Relaxed point defects in Hf3ZrO8 (P1)

Each is one defect in a periodic cell, named by the atoms that it adds and removes. Nearby atoms may have rearranged, and its site needn't be the most stable one. Unless it was free, the lattice is the bulk crystal's, which may come from another functional.

V in place of one Zr atom (Hf24O64VZr7, charge -1, atomic moments summing to 1.9 μB), loosely relaxed in HSE06:
96
Lattice="-0.0023 -0.0165 10.5124 10.0809 -0.0064 5.2557 -0.0294 10.1297 5.2562" pbc="T T T"
O 1.046 0.723 1.737
Hf 0.041 2.472 2.273
O 1.66 3.289 3.178
O 4.022 1.241 3.648
O 6.718 0.738 4.382
O 1.65 0.758 4.355
O 1.666 5.814 4.393
Hf 2.674 2.492 4.865
Hf 5.023 -0.002 5.216
Hf -0.007 5.051 5.254
Hf 5.029 5.057 5.265
Hf 0.019 10.114 5.294
O 1.029 3.278 5.808
O 6.074 3.284 5.813
O 0.98 8.305 5.795
O 3.69 1.275 6.264
O 8.749 1.254 6.265
O 3.676 6.35 6.276
O 3.703 3.802 6.508
O 0.998 0.736 6.988
O 6.033 0.738 6.984
O 0.979 5.8 7.012
O 6.018 5.81 7.005
Hf 0.002 2.519 7.53
Hf 5.034 2.522 7.526
Hf -0.008 7.596 7.546
Hf 4.987 7.628 7.531
Zr 2.681 -0.006 7.865
Zr 7.704 5.044 7.872
Zr 2.665 5.05 7.877
V 2.646 10.056 7.946
O 1.672 3.242 8.432
O 6.703 3.239 8.436
O 6.694 8.311 8.433
O 1.643 8.351 8.446
O 4.041 1.266 8.893
O 9.068 1.256 8.902
O 4.025 6.332 8.912
O 9.07 6.328 8.908
O 4.029 8.853 9.111
O 4.041 3.788 9.151
O 9.072 3.784 9.161
O 1.684 0.721 9.622
O 6.702 0.725 9.635
O 1.649 5.811 9.637
O 6.703 5.792 9.644
Hf 2.664 7.604 10.138
Hf 2.695 2.506 10.18
Hf 7.715 2.511 10.167
Hf 7.711 7.588 10.161
Hf 5.013 -0.012 10.531
Hf -0.013 5.042 10.52
Hf 5.027 5.051 10.518
Hf -0.012 10.115 10.484
O 1.03 3.272 11.06
O 6.067 3.284 11.074
O 1.004 8.342 11.07
O 6.043 8.343 11.059
O 3.739 1.305 11.497
O 8.743 1.257 11.516
O 3.674 6.346 11.528
O 8.715 6.322 11.525
O 3.673 8.865 11.734
O 3.691 3.804 11.768
O 8.738 3.781 11.77
O 8.716 8.844 11.77
O 6.055 0.727 12.255
O 0.983 5.806 12.258
O 6.018 5.807 12.261
Hf 5.005 2.486 12.798
Hf -0.023 7.587 12.795
Hf 5.014 7.593 12.78
Zr 7.7 5.04 13.133
Zr 2.667 5.064 13.139
Zr 7.678 10.115 13.128
O 6.711 3.223 13.69
O 1.66 8.304 13.688
O 6.691 8.295 13.69
O 9.088 1.259 14.162
O 4.034 6.332 14.177
O 9.062 6.323 14.168
O 4.045 3.772 14.397
O 9.084 3.781 14.403
O 9.054 8.844 14.404
O 4.031 8.856 14.38
O 6.7 5.781 14.9
Hf 7.731 2.504 15.418
Hf 2.676 7.604 15.437
Hf 7.698 7.575 15.426
O 6.028 8.327 16.323
O 8.715 6.315 16.784
O 8.75 3.759 17.028
O 8.711 8.838 17.015
O 3.639 8.88 17.011
Zr 7.701 10.107 18.39
O 9.072 8.84 19.657

V in place of one Zr atom (Hf24O64VZr7, charge -2, atomic moments summing to 2.7 μB), relaxed in HSE06:
96
Lattice="-0.0023 -0.0165 10.5124 10.0809 -0.0064 5.2557 -0.0294 10.1297 5.2562" pbc="T T T"
Hf 0.045 -0.001 0.046
O 0.97 0.748 1.719
Hf 0.048 2.465 2.264
O 1.658 3.298 3.174
O 4.12 1.318 3.715
O 6.741 0.719 4.392
O 1.625 0.783 4.415
O 1.671 5.819 4.404
Hf 2.684 2.5 4.857
Hf 0.004 -0.001 5.237
Hf 5.009 0.015 5.205
Hf -0.001 5.044 5.248
Hf 5.022 5.07 5.266
O 1.022 3.268 5.802
O 6.064 3.288 5.801
O 0.974 8.306 5.792
O 3.669 1.279 6.269
O 8.705 1.264 6.267
O 3.662 6.349 6.287
O 3.7 3.808 6.506
O 0.967 0.723 7.019
O 6.023 0.743 6.982
O 0.95 5.751 7.016
O 6.014 5.809 7.006
Hf 0.003 2.523 7.531
Hf 5.024 2.525 7.523
Hf 4.978 7.639 7.53
Zr 2.675 -0.001 7.853
Zr 7.708 -0.003 7.86
Zr 2.658 5.06 7.883
Zr 7.702 5.052 7.874
V 2.573 9.948 8.037
O 1.682 3.228 8.414
O 6.7 3.241 8.426
O 1.639 8.101 8.438
O 6.698 8.309 8.428
O 4.029 1.267 8.852
O 9.059 1.265 8.904
O 4.038 6.318 8.918
O 9.072 6.332 8.902
O 4.052 3.784 9.146
O 4.056 8.818 9.141
O 9.056 3.794 9.168
O 1.697 0.715 9.637
O 6.702 0.738 9.626
O 6.703 5.799 9.643
O 1.688 5.722 9.682
Hf 2.662 7.584 10.143
Hf 2.698 2.514 10.167
Hf 7.712 2.523 10.165
Hf 7.708 7.598 10.155
Hf 5.025 -0.015 10.518
Hf -0.012 5.033 10.526
Hf 5.027 5.057 10.519
O 1.019 3.262 11.053
O 6.089 3.322 11.074
O 1.007 8.349 11.068
O 6.05 8.344 11.063
O 3.844 1.383 11.398
O 8.731 1.266 11.519
O 8.706 6.317 11.514
O 3.68 6.353 11.543
O 3.674 8.876 11.735
O 3.684 3.825 11.771
O 8.74 3.782 11.774
O 8.703 8.853 11.754
O 6.067 0.722 12.261
O 0.976 5.81 12.266
O 6.018 5.819 12.267
Hf 4.998 2.482 12.791
Hf -0.018 7.595 12.797
Hf 5.017 7.613 12.775
Hf 10.05 7.562 12.781
Zr 7.691 5.032 13.127
Zr 2.674 5.083 13.148
O 6.711 3.222 13.685
O 1.668 8.297 13.686
O 6.699 8.303 13.691
O 9.092 1.266 14.169
O 9.062 6.312 14.169
O 4.042 6.358 14.189
O 4.033 3.819 14.39
O 9.083 3.78 14.405
O 9.069 8.848 14.392
O 4.041 8.87 14.362
O 6.702 5.781 14.902
Hf 7.723 2.504 15.416
Hf 2.687 7.627 15.444
Hf 7.71 7.579 15.422
O 6.054 8.319 16.325
O 8.714 6.32 16.785
O 8.744 3.767 17.026
O 8.711 8.841 17.012
O 3.673 8.864 16.966
Zr 7.704 10.109 18.395
O 9.077 8.839 19.646

V in place of one Zr atom (Hf24O64VZr7, charge -3, atomic moments summing to 2 μB), loosely relaxed in HSE06:
96
Lattice="-0.0023 -0.0165 10.5124 10.0809 -0.0064 5.2557 -0.0294 10.1297 5.2562" pbc="T T T"
Hf 0.032 0.003 0.045
O 0.962 0.743 1.721
Hf 0.041 2.476 2.256
O 1.661 3.291 3.168
O 4.13 1.319 3.723
O 6.751 0.694 4.395
O 1.631 0.77 4.411
O 1.676 5.816 4.401
Hf 2.684 2.497 4.854
Hf 5.005 0.018 5.206
Hf 0.003 5.042 5.245
Hf 5.015 5.074 5.268
O 1.032 3.26 5.798
O 6.06 3.29 5.808
O 0.97 8.311 5.799
O 3.658 1.28 6.273
O 8.697 1.271 6.272
O 3.656 6.352 6.291
O 3.699 3.807 6.505
O 0.961 0.719 7.015
O 6.013 0.758 6.973
O 0.963 5.74 7.018
O 5.999 5.804 7.023
Hf -0.009 2.534 7.526
Hf 5.026 2.536 7.53
Hf 4.986 7.639 7.526
Zr 2.67 0 7.852
Zr 7.696 0.021 7.866
Zr 2.665 5.06 7.891
Zr 7.708 5.065 7.866
V 2.561 9.937 8.014
O 1.685 3.211 8.408
O 6.709 3.245 8.422
O 1.636 8.087 8.436
O 6.705 8.298 8.422
O 4.029 1.265 8.85
O 9.067 1.273 8.914
O 4.055 6.325 8.926
O 9.077 6.335 8.903
O 4.059 3.78 9.145
O 9.072 3.801 9.139
O 4.054 8.825 9.132
O 1.696 0.705 9.638
O 6.702 0.768 9.637
O 6.718 5.79 9.647
O 1.735 5.688 9.701
Hf 2.662 7.581 10.137
Hf 2.704 2.51 10.165
Hf 7.726 2.55 10.168
Hf 7.711 7.596 10.164
Hf 10.077 -0.011 10.489
Hf -0.011 5.037 10.528
Hf 5.031 5.067 10.535
O 1.025 3.243 11.05
O 6.086 3.318 11.076
O 1.003 8.343 11.058
O 6.044 8.345 11.051
O 3.835 1.362 11.402
O 8.726 1.267 11.521
O 8.752 6.338 11.493
O 3.647 6.355 11.552
O 8.757 3.783 11.725
O 3.671 8.877 11.73
O 3.682 3.821 11.77
O 8.684 8.863 11.75
O 5.974 5.833 12.24
O 6.061 0.706 12.266
O 0.969 5.806 12.269
Hf 5.009 2.482 12.791
Hf 5.017 7.61 12.767
Hf 10.024 7.554 12.789
Zr 2.676 5.088 13.144
Zr 7.722 5.08 13.151
O 6.684 3.183 13.711
O 1.658 8.294 13.683
O 6.633 8.393 13.704
O 9.102 1.251 14.172
O 4.042 6.362 14.194
O 9.222 6.291 14.28
O 4.024 3.825 14.392
O 9.093 3.759 14.397
O 4.014 8.873 14.368
O 9.057 8.853 14.363
O 6.698 5.783 14.943
Hf 7.708 2.506 15.4
Hf 7.701 7.542 15.362
Hf 2.676 7.631 15.446
Hf 5.005 10.106 15.765
O 6.056 8.318 16.323
O 8.694 6.323 16.813
O 8.744 3.772 17.015
O 8.718 8.846 17
O 3.668 8.862 16.966
Hf 10.048 7.588 18.047
Zr 7.707 10.101 18.387
O 9.075 8.834 19.646

Cr in place of one Hf atom (CrHf23O64Zr8, charge +2), loosely relaxed in r2SCAN:
96
Lattice="-0.0023 -0.0165 10.5124 10.0809 -0.0064 5.2557 -0.0294 10.1297 5.2562" pbc="T T T"
O 0.968 0.88 1.712
Cr 0.091 2.396 2.114
O 1.23 3.135 3.052
O 4.054 1.26 3.658
O 1.682 0.726 4.341
O 6.705 0.701 4.317
O 1.656 5.792 4.378
Hf 2.689 2.46 5
Hf 5.035 5.048 5.259
O 1.026 3.282 5.76
O 6.103 3.302 5.828
O 1.051 8.423 5.846
O 8.745 1.24 6.144
O 3.698 1.252 6.278
O 3.675 6.319 6.271
O 3.692 3.765 6.509
O 8.973 3.634 6.794
O 1.061 0.738 6.984
O 6.047 0.76 6.952
O 0.984 5.847 7.027
O 5.996 5.765 7.008
Hf 0.018 2.49 7.528
Hf 5.06 7.552 7.531
Hf 5.044 2.54 7.552
Zr 7.739 0.044 7.794
Zr 2.665 5.063 7.871
Zr 2.709 10.087 7.862
Zr 7.723 5.023 7.956
O 6.692 3.223 8.449
O 1.651 3.253 8.442
O 6.709 8.312 8.424
O 1.658 8.322 8.454
O 9.156 1.58 8.584
O 4.082 1.253 8.922
O 4.021 6.337 8.93
O 9.089 6.362 8.95
O 4.049 3.784 9.141
O 4.038 8.856 9.117
O 8.823 3.969 9.436
O 1.684 0.715 9.623
O 6.794 0.72 9.59
O 6.653 5.856 9.629
O 1.672 5.76 9.68
Hf 2.704 2.495 10.144
Hf 7.669 2.555 10.234
Hf 2.693 7.575 10.162
Hf 7.72 7.6 10.165
Hf 0.013 5.01 10.542
Hf 5.019 5.073 10.505
Hf 0.083 10.033 10.549
Hf 5.028 10.095 10.494
Hf 10.054 5.075 10.553
O 0.952 3.115 11.021
O 6.011 3.307 11.078
O 1.038 8.299 11.093
O 6.056 8.345 11.065
O 8.812 1.224 11.385
O 3.678 1.229 11.526
O 3.666 6.333 11.561
O 8.688 6.338 11.567
O 3.697 8.841 11.747
O 8.731 8.863 11.717
O 3.584 3.767 11.765
O 8.736 3.748 11.923
O 6.072 0.811 12.194
O 0.98 5.755 12.271
O 6.003 5.792 12.264
Hf 4.983 2.53 12.784
Hf -0.012 7.535 12.821
Hf 5.073 7.597 12.809
Hf 10.055 7.613 12.796
Zr 2.703 5.15 13.122
Zr 2.691 10.079 13.142
Zr 7.701 5.071 13.179
O 6.599 3.278 13.724
O 1.671 8.269 13.702
O 6.748 8.318 13.678
O 9.057 1.242 14.058
O 4.064 6.329 14.189
O 9.108 6.368 14.213
O 3.844 3.759 14.39
O 4.059 8.836 14.403
O 9.108 8.981 14.355
O 8.995 3.785 14.54
O 6.681 5.841 14.912
Hf 7.655 2.44 15.369
Hf 2.681 7.578 15.445
Hf 7.745 7.593 15.415
Hf 5.067 10.108 15.743
O 6.105 8.367 16.341
O 8.687 6.218 16.808
O 3.723 8.824 17.006
O 8.754 8.779 16.993
Zr 7.681 10.07 18.298
O 9.086 8.841 19.614
Hf 10.037 10.09 20.924

Cr in place of one Hf atom (CrHf23O64Zr8, charge -4, atomic moments summing to 3.4 μB), loosely relaxed in r2SCAN:
96
Lattice="-0.0023 -0.0165 10.5124 10.0809 -0.0064 5.2557 -0.0294 10.1297 5.2562" pbc="T T T"
O 1.391 1.345 1.569
O 1.632 3.333 3.229
O 4.058 1.285 3.671
O 1.686 0.696 4.357
O 6.705 0.719 4.4
O 1.721 5.721 4.409
Hf 2.681 2.522 4.876
Hf 5.032 5.033 5.261
Hf 0.009 5.088 5.28
O 0.907 7.923 5.683
O 1.007 3.237 5.791
O 6.05 3.25 5.791
Cr 0.538 9.94 5.821
O 3.658 1.262 6.272
O 3.654 6.3 6.285
O 8.696 1.378 6.369
O 3.682 3.768 6.52
O 0.953 0.711 6.984
O 6.015 0.703 6.988
O 5.981 5.778 7.024
O 0.926 5.659 7.076
Hf 5.031 2.496 7.542
Hf 10.061 2.638 7.475
Hf 4.979 7.598 7.537
Hf -0.021 7.676 7.481
Zr 7.834 0.034 7.777
Zr 2.515 10.021 7.812
Zr 2.656 0.002 7.899
Zr 2.648 5.016 7.927
Zr 7.694 5.108 7.9
O 6.711 3.235 8.413
O 1.736 8.113 8.425
O 6.654 8.275 8.423
O 1.673 3.174 8.454
O 4.101 1.234 8.896
O 9.186 1.315 8.901
O 4.059 6.303 8.941
O 9.099 6.342 8.952
O 9.068 3.834 9.141
O 4.029 8.846 9.104
O 4.013 3.746 9.196
O 1.726 0.676 9.594
O 6.773 0.725 9.611
O 1.676 5.782 9.684
O 6.702 5.76 9.667
Hf 7.741 2.537 10.151
Hf 2.673 7.585 10.177
Hf 7.751 7.645 10.151
Hf 2.539 2.395 10.289
Hf 10.068 0.014 10.467
Hf 5.014 5.012 10.515
Hf 4.991 10.118 10.487
O 0.998 3.494 11.041
O 0.97 8.331 11.031
O 5.977 8.29 11.017
O 6.079 3.256 11.055
O 3.834 1.243 11.463
O 8.737 1.281 11.467
O 3.657 6.301 11.534
O 8.68 6.297 11.547
O 3.647 8.845 11.722
O 8.519 8.759 11.716
O 3.698 3.748 11.82
O 8.717 3.78 11.752
O 6.075 0.697 12.243
O 5.994 5.776 12.278
O 0.932 5.851 12.296
Hf 5.043 2.465 12.8
Hf 10.067 2.527 12.791
Hf 5.022 7.6 12.767
Zr 7.775 -0.014 13.15
Zr 2.636 5.051 13.118
Zr 7.715 5.073 13.133
O 1.706 8.241 13.64
O 6.69 3.262 13.687
O 6.669 8.291 13.689
O 8.938 1.405 14.04
O 4.05 6.314 14.171
O 9.06 6.39 14.203
O 4.035 3.781 14.417
O 9.092 3.853 14.401
O 4.056 8.84 14.352
O 9.048 8.889 14.366
O 6.703 5.786 14.926
Hf 7.767 2.487 15.414
Hf 2.682 7.541 15.389
Hf 7.691 7.631 15.393
Hf 5.059 10.11 15.712
Hf 10.022 5.166 15.767
O 6.014 8.296 16.316
O 8.654 6.407 16.84
O 3.636 8.805 16.944
O 8.68 8.896 16.927
O 8.694 3.879 16.982
Hf 10.018 7.665 18.077
O 9.03 8.825 19.523

Cr in place of one Hf atom (CrHf23O64Zr8, charge -2, atomic moments summing to 3.5 μB), loosely relaxed in r2SCAN:
96
Lattice="-0.0023 -0.0165 10.5124 10.0809 -0.0064 5.2557 -0.0294 10.1297 5.2562" pbc="T T T"
O 1.003 0.383 1.738
Cr 0.139 2.404 2.208
O 1.707 3.221 3.187
O 4.095 1.277 3.691
O 1.724 0.69 4.409
O 6.743 0.701 4.408
O 1.68 5.762 4.4
Hf 2.664 2.536 4.883
Hf 5.049 0 5.264
Hf 5.03 5.05 5.253
Hf -0.027 10.125 5.265
O 0.945 8.199 5.726
O 5.997 3.221 5.774
O 0.995 3.258 5.803
O 3.671 1.265 6.295
O 8.756 1.289 6.292
O 3.665 6.331 6.271
O 3.663 3.795 6.491
O 0.97 0.725 7.013
O 6.032 0.724 7.013
O 0.942 5.769 7.038
O 6.002 5.774 7.01
Hf -0.009 2.549 7.548
Hf 5.024 2.528 7.527
Hf -0.012 7.618 7.515
Hf 5.032 7.575 7.532
Zr 2.682 0.005 7.87
Zr 7.794 0.076 7.869
Zr 7.754 5.039 7.867
Zr 2.652 5.065 7.88
Zr 2.673 10.096 7.889
O 1.699 3.207 8.423
O 6.695 3.217 8.419
O 1.707 8.205 8.41
O 6.71 8.309 8.405
O 4.067 1.26 8.936
O 4.037 6.325 8.913
O 9.098 6.383 8.919
O 9.137 1.315 8.97
O 4.049 3.788 9.141
O 4.052 8.842 9.143
O 8.948 3.917 9.249
O 6.684 5.831 9.643
O 1.686 0.719 9.654
O 6.738 0.706 9.651
O 1.673 5.752 9.672
Hf 7.708 7.608 10.15
Hf 2.668 2.536 10.189
Hf 7.745 2.548 10.158
Hf 2.662 7.572 10.176
Hf 5.043 -0.012 10.502
Hf 10.071 0.044 10.488
Hf 5.034 5.057 10.502
Hf 10.048 5.071 10.506
O 0.996 8.35 11.038
O 6.028 8.317 11.049
O 1.024 3.281 11.074
O 6.064 3.271 11.069
O 3.675 1.26 11.547
O 3.68 6.326 11.521
O 8.687 6.343 11.537
O 8.708 1.296 11.564
O 3.699 3.779 11.749
O 8.684 8.86 11.722
O 8.728 3.799 11.788
O 3.673 8.851 11.757
O 6.014 0.72 12.264
O 0.964 5.833 12.266
O 6.009 5.782 12.273
Hf 5.039 2.53 12.804
Hf 5.029 7.588 12.796
Zr 7.727 0.02 13.138
Zr 2.614 4.998 13.127
Zr 7.721 5.071 13.132
O 6.731 3.224 13.696
O 1.674 8.296 13.665
O 6.719 8.301 13.67
O 9.101 1.281 14.196
O 4.029 6.315 14.165
O 9.08 6.351 14.182
O 4.065 3.78 14.384
O 9.129 3.793 14.36
O 4.046 8.848 14.385
O 9.103 8.879 14.361
O 6.706 5.792 14.911
Hf 2.669 7.559 15.4
Hf 7.72 7.613 15.399
Hf 7.757 2.545 15.453
Hf 10.045 5.026 15.811
O 6.038 8.315 16.306
O 8.721 6.392 16.799
O 8.555 3.885 16.859
O 3.672 8.825 16.99
O 8.7 8.897 16.971
Hf 10.046 7.626 18.029
O 9.077 8.869 19.614

Cr in place of one Hf atom (CrHf23O64Zr8, charge -3, atomic moments summing to 4.2 μB), loosely relaxed in r2SCAN:
96
Lattice="-0.0023 -0.0165 10.5124 10.0809 -0.0064 5.2557 -0.0294 10.1297 5.2562" pbc="T T T"
O 0.982 0.749 1.755
Hf 0.005 2.551 2.299
Zr 2.688 0.009 2.64
O 1.653 3.272 3.178
O 4.08 1.261 3.675
O 1.687 0.378 4.375
O 6.73 0.715 4.41
O 1.653 5.848 4.401
Cr 2.544 2.426 4.862
Hf 4.989 5.044 5.243
Hf 4.976 0.066 5.252
Hf 0.014 5.03 5.262
O 0.977 3.306 5.843
O 6.085 3.275 5.799
O 0.991 8.354 5.794
O 3.658 1.325 6.329
O 8.714 1.276 6.295
O 3.649 6.39 6.275
O 3.819 3.922 6.601
O 0.947 0.707 7.003
O 6.017 0.733 7.004
O 0.949 5.791 7.016
O 6.027 5.845 7.002
Hf 0.012 2.54 7.499
Hf 5.008 2.549 7.531
Hf 5.016 7.616 7.522
Zr 7.72 0.008 7.873
Zr 2.701 0.055 7.859
Zr 2.676 5.076 7.862
Zr 7.693 5.068 7.865
O 1.692 3.221 8.427
O 6.713 3.232 8.434
O 1.711 8.17 8.359
O 6.711 8.292 8.42
O 4.062 6.337 8.924
O 9.058 6.332 8.908
O 4.106 1.295 8.982
O 9.132 1.262 8.951
O 9.076 3.789 9.137
O 4.063 8.852 9.112
O 4.047 3.8 9.161
O 1.706 0.716 9.67
O 6.745 0.713 9.66
O 1.695 5.757 9.681
O 6.701 5.784 9.66
Hf 2.66 7.609 10.146
Hf 2.686 2.537 10.172
Hf 7.717 2.536 10.177
Hf 7.698 7.602 10.165
Hf 0.001 0.002 10.508
Hf 5.037 0.018 10.518
Hf -0.005 5.054 10.516
Hf 5.003 5.068 10.514
O 0.993 3.243 11.05
O 0.956 8.241 11.047
O 6.042 3.27 11.067
O 6.03 8.343 11.053
O 8.709 6.339 11.523
O 3.668 6.359 11.533
O 3.679 1.291 11.567
O 8.701 1.276 11.552
O 3.649 3.799 11.715
O 8.691 3.794 11.741
O 3.65 8.88 11.71
O 8.703 8.865 11.74
O 6.022 0.702 12.266
O 0.955 5.754 12.28
O 5.995 5.802 12.268
Hf 5.007 2.549 12.821
Hf -0.011 7.566 12.802
Hf 5.001 7.615 12.771
Hf 10.053 7.579 12.777
Zr 7.725 0.003 13.143
Zr 7.696 5.051 13.137
Zr 2.685 5.025 13.186
O 6.779 3.164 13.658
O 1.664 8.304 13.665
O 6.7 8.282 13.673
O 9.127 1.249 14.209
O 4.23 3.876 14.244
O 9.104 6.316 14.187
O 4.035 6.385 14.2
O 9.108 3.783 14.386
O 9.073 8.83 14.374
O 4.048 8.893 14.36
O 6.715 5.763 14.917
Hf 7.732 2.512 15.413
Hf 2.673 7.627 15.398
Hf 7.695 7.566 15.413
Hf 10.037 10.075 15.78
O 6.033 8.331 16.299
O 8.703 6.32 16.785
O 8.727 3.783 17.01
O 8.698 8.835 17.011
O 3.668 8.876 16.976
O 9.083 8.836 19.65

Cr in place of one Hf atom (CrHf47O128Zr16, atomic moments summing to 1.8 μB), relaxed in r2SCAN:
192
Lattice="10.0538 10.1398 -0.0004 -10.1103 10.1361 0.0004 10.0798 -0.0146 10.5119" pbc="T T T"
Hf 0.002 5.035 0.031
Hf -5.048 5.077 0.015
Hf 5.025 5.072 -0.001
Hf 5.016 10.135 0.003
Hf -0.044 15.213 0.008
O -4.036 8.334 0.546
O 6.035 8.337 0.546
O 1.001 8.353 0.544
O 1.035 3.238 0.557
O -4.062 13.412 0.557
O 0.992 13.419 0.559
O 6.072 13.443 0.568
O 0.988 18.518 0.563
O -1.386 6.294 1.025
O 3.66 6.343 1.031
O -6.425 11.404 1.021
O -1.387 11.415 1.029
O 3.658 11.414 1.024
O 8.745 11.425 1.01
O -1.404 16.497 1.033
O 3.637 16.487 1.029
O 3.675 3.793 1.242
O -6.397 8.861 1.238
O -1.377 8.855 1.229
O 3.675 8.869 1.242
O 8.713 8.889 1.227
O 3.667 13.937 1.239
O -1.39 13.941 1.255
O -1.209 3.712 1.369
O 0.976 0.803 1.735
O 0.976 5.831 1.747
O 6.018 10.888 1.74
O -4.071 5.791 1.767
O 6.001 5.801 1.757
O -4.087 10.875 1.751
O 0.952 10.87 1.756
O 0.936 15.952 1.761
Cr 0.117 2.437 2.117
Hf -5.045 7.586 2.286
Hf -0.026 7.61 2.278
Hf 5.035 7.612 2.292
Hf -5.083 12.666 2.28
Hf -0.034 12.678 2.285
Hf 5.01 12.674 2.286
Hf -0.056 17.756 2.278
Zr 2.651 5.079 2.592
Zr -7.414 10.128 2.613
Zr -2.384 10.146 2.617
Zr 2.656 10.14 2.619
Zr 7.749 10.213 2.618
Zr -2.406 15.224 2.626
Zr 2.639 15.212 2.621
Zr -2.343 5.027 2.657
O 1.47 3.158 3.101
O -3.377 8.323 3.176
O 1.66 8.299 3.172
O 6.719 8.318 3.166
O -3.421 13.39 3.188
O 1.649 13.372 3.178
O 6.666 13.366 3.189
O 1.634 18.447 3.168
O 9.13 11.52 3.62
O 4.05 1.268 3.659
O 4.037 6.33 3.661
O -0.994 6.379 3.67
O 9.08 6.365 3.675
O -1.016 11.425 3.672
O 4.041 11.408 3.669
O 4.002 16.485 3.672
O 3.946 3.776 3.875
O -1 8.885 3.873
O 4.042 8.859 3.88
O 9.089 8.907 3.863
O -1.028 13.946 3.886
O 4.02 13.937 3.886
O 4.009 19.007 3.875
O 8.908 14.061 4.046
O 1.666 5.763 4.386
O 6.696 5.804 4.399
O 6.73 10.849 4.39
O 11.763 10.828 4.393
O -3.389 10.869 4.394
O 1.659 10.861 4.394
O 1.634 15.934 4.398
O 6.66 15.97 4.391
Hf 2.637 2.499 4.923
Hf -2.372 7.608 4.906
Hf 2.667 7.591 4.905
Hf 7.711 7.623 4.9
Hf -2.389 12.675 4.916
Hf 2.658 12.672 4.916
Hf 7.711 12.686 4.925
Hf 2.634 17.746 4.914
Hf 5.006 5.051 5.245
Hf 5.028 10.133 5.246
Hf 10.053 10.162 5.237
Hf 5.038 -0.004 5.251
Hf 10.063 5.072 5.259
Hf -0.028 10.137 5.252
Hf 4.999 15.209 5.255
Hf 10.024 15.217 5.273
O 6.039 3.268 5.798
O 1 8.334 5.802
O 6.042 8.339 5.807
O 11.074 8.345 5.801
O 0.984 13.408 5.808
O 6.031 13.427 5.818
O 11.057 13.411 5.804
O 6.012 18.49 5.811
O 3.666 6.34 6.275
O 8.699 6.349 6.282
O -1.391 11.415 6.279
O 3.661 11.41 6.276
O 8.702 11.418 6.279
O 13.725 11.422 6.273
O 3.634 16.486 6.284
O 8.667 16.49 6.293
O 3.675 3.795 6.5
O 8.724 3.799 6.506
O -1.368 8.87 6.489
O 3.674 8.858 6.488
O 8.71 8.874 6.478
O 13.75 8.872 6.491
O 3.648 13.934 6.498
O 8.714 13.934 6.572
O 6.011 0.73 7.011
O 0.972 5.807 7.031
O 5.995 5.779 7.004
O 11.044 5.799 7.012
O 0.955 10.872 7.007
O 6 10.867 7.002
O 11.042 10.872 7.002
O 5.971 15.938 7.019
Hf 5.028 2.539 7.542
Hf -0.022 7.6 7.539
Hf 5.025 7.591 7.535
Hf 10.052 7.604 7.533
Hf -0.034 12.669 7.538
Hf 5.01 12.673 7.532
Hf 4.988 17.74 7.538
Hf 10.048 12.669 7.56
Zr 2.67 5.07 7.881
Zr 7.701 5.066 7.882
Zr -2.394 10.133 7.861
Zr 2.661 10.13 7.863
Zr 7.698 10.134 7.869
Zr 12.731 10.133 7.876
Zr 2.637 15.207 7.877
Zr 7.676 15.205 7.885
O 6.722 3.212 8.43
O 1.664 8.297 8.434
O 6.713 8.286 8.425
O 11.747 8.287 8.428
O 1.64 13.368 8.443
O 6.686 13.362 8.445
O 11.737 13.372 8.438
O 6.678 18.432 8.429
O 9.1 1.262 8.91
O 4.042 6.339 8.93
O 9.088 6.329 8.928
O 14.121 6.338 8.931
O 4.036 11.4 8.92
O 9.069 11.403 8.929
O 14.112 11.405 8.926
O 9.056 16.476 8.936
O 4.043 8.856 9.13
O 9.082 8.856 9.129
O 14.119 8.859 9.136
O 4.027 13.926 9.133
O 14.117 13.929 9.145
O 9.052 18.996 9.126
O 9.073 3.785 9.179
O 9.063 13.926 9.168
O 6.705 5.785 9.648
O 1.664 10.846 9.643
O 11.752 5.769 9.667
O 6.7 10.846 9.652
O 16.79 10.849 9.657
O 11.733 10.858 9.652
O 6.679 15.925 9.666
O 11.722 15.928 9.667
Hf 7.731 2.504 10.182
Hf 2.674 7.596 10.17
Hf 7.719 7.578 10.166
Hf 12.749 7.594 10.172
Hf 2.674 12.646 10.159
Hf 7.692 12.663 10.176
Hf 12.741 12.668 10.172
Hf 7.68 17.737 10.172
Hf -0.032 10.123 10.478
Hf 5.021 10.112 10.506
Hf 10.052 10.124 10.509
